Relaxed structures: Pbam Y4C5(010) on Pnma TiSi(001)

1 cell of Y4C5(010) on 1 of TiSi(001), with [001] along [010]; the film is strained by −0.9% and −1.0% in the plane and +0.5% along its normal. The learned potential PET-MAD placed the film on the substrate, for up to three pairs of terminations. DFT then relaxed up to 6 Å on each side of the interface, with the rest of the substrate held and the rest of the film rigid, and the same atoms of each slab alone.

The interface (10 C, 10 Si, 10 Ti and 8 Y atoms), relaxed in r2SCAN+rVV10:
38
Lattice="3.6269 0 0 0 6.4998 0 0 0 35.84" pbc="T T F"
Si 2.719 0.216 6.662
Ti 0.904 1.908 6.76
Si 2.718 3.554 7.586
Ti 0.905 5.382 7.821
Ti 2.719 1.163 9.109
Si 0.906 2.981 9.144
Si 0.906 6.213 10.22
Ti 2.72 4.403 10.269
Si 2.72 0.286 11.64
Ti 0.907 2.107 11.557
Si 2.72 3.536 12.69
Ti 0.907 5.352 12.768
Ti 2.72 1.138 14.044
Si 0.907 2.962 14.141
Si 0.907 6.221 15.174
Ti 2.72 4.397 15.257
Si 2.721 0.297 16.609
Ti 0.907 2.152 16.578
Si 2.721 3.559 17.632
Ti 0.907 5.328 17.744
C 0.909 2.919 18.696
Y 2.722 1.105 19.341
C 0.908 5.923 19.703
C 0.908 2.68 20.079
Y 2.722 4.318 20.48
C 0.908 6.251 20.999
Y 0.908 2.059 22.337
C 2.722 3.638 22.88
Y 0.908 5.24 23.358
C 0.907 1.044 24.749
Y 2.723 2.943 25.2
C 0.908 4.554 25.678
C 0.908 1.352 26.047
Y 2.722 6.195 26.403
C 0.908 4.361 27.004
Y 0.907 1.983 28.327
C 2.721 0.33 28.723
Y 0.907 5.352 29.228

The strained slab of Pbam Y4C5(010) alone (10 C and 8 Y atoms), relaxed in r2SCAN+rVV10:
18
Lattice="3.6269 0 0 0 6.4998 0 0 0 24" pbc="T T F"
C 0.907 2.49 6.733
Y 2.722 0.942 7.085
C 0.91 5.907 7.762
C 0.911 2.622 8.024
Y 2.724 4.213 8.452
C 0.91 6.323 9.007
Y 0.91 1.988 10.371
C 2.724 3.633 10.794
Y 0.91 5.203 11.362
C 0.909 1.022 12.736
Y 2.724 2.921 13.187
C 0.91 4.532 13.665
C 0.909 1.33 14.034
Y 2.724 6.173 14.39
C 0.91 4.339 14.991
Y 0.909 1.961 16.314
C 2.723 0.308 16.709
Y 0.909 5.33 17.215

The interface (10 C, 10 Si, 10 Ti and 8 Y atoms), relaxed in r2SCAN+rVV10:
38
Lattice="3.6269 0 0 0 6.4998 0 0 0 38.4" pbc="T T F"
Si 2.719 0.216 7.571
Ti 0.904 1.908 7.669
Si 2.718 3.554 8.496
Ti 0.905 5.382 8.731
Ti 2.719 1.163 10.019
Si 0.906 2.981 10.054
Si 0.906 6.213 11.13
Ti 2.72 4.403 11.179
Si 2.72 0.286 12.549
Ti 0.907 2.107 12.466
Si 2.72 3.536 13.599
Ti 0.907 5.353 13.683
Ti 2.72 1.134 14.973
Si 0.907 2.959 15.037
Si 0.907 6.198 16.103
Ti 2.72 4.385 16.158
Ti 0.907 2.144 17.422
Si 2.72 0.264 17.558
Si 2.72 3.482 18.601
Ti 0.907 5.304 18.759
Y 2.721 1.036 20.32
C 0.907 5.898 20.744
Y 2.721 4.372 21.403
C 2.721 1.975 22.608
Y 0.907 0.258 23.166
C 2.721 5.102 23.69
C 2.721 1.941 23.948
Y 0.907 3.508 24.465
C 2.721 5.631 24.907
Y 2.721 1.292 26.293
C 0.906 2.882 26.82
Y 2.721 4.504 27.266
C 2.721 0.252 28.718
Y 0.909 2.253 29.229
C 2.723 3.924 29.57
C 2.722 0.598 29.997
Y 0.908 5.505 30.475
C 2.724 3.894 30.867

The strained slab of Pbam Y4C5(010) alone (10 C and 8 Y atoms), relaxed in r2SCAN+rVV10:
18
Lattice="3.6269 0 0 0 6.4998 0 0 0 24" pbc="T T F"
Y 2.723 1.017 6.762
C 0.909 6.061 7.241
Y 2.721 4.443 7.659
C 2.722 1.981 9.007
Y 0.909 0.201 9.572
C 2.722 5.032 9.963
C 2.723 1.86 10.339
Y 0.909 3.436 10.79
C 2.723 5.446 11.225
Y 2.723 1.177 12.638
C 0.908 2.767 13.165
Y 2.723 4.389 13.611
C 2.723 0.138 15.064
Y 0.911 2.138 15.574
C 2.725 3.81 15.916
C 2.724 0.483 16.343
Y 0.91 5.39 16.82
C 2.726 3.779 17.212
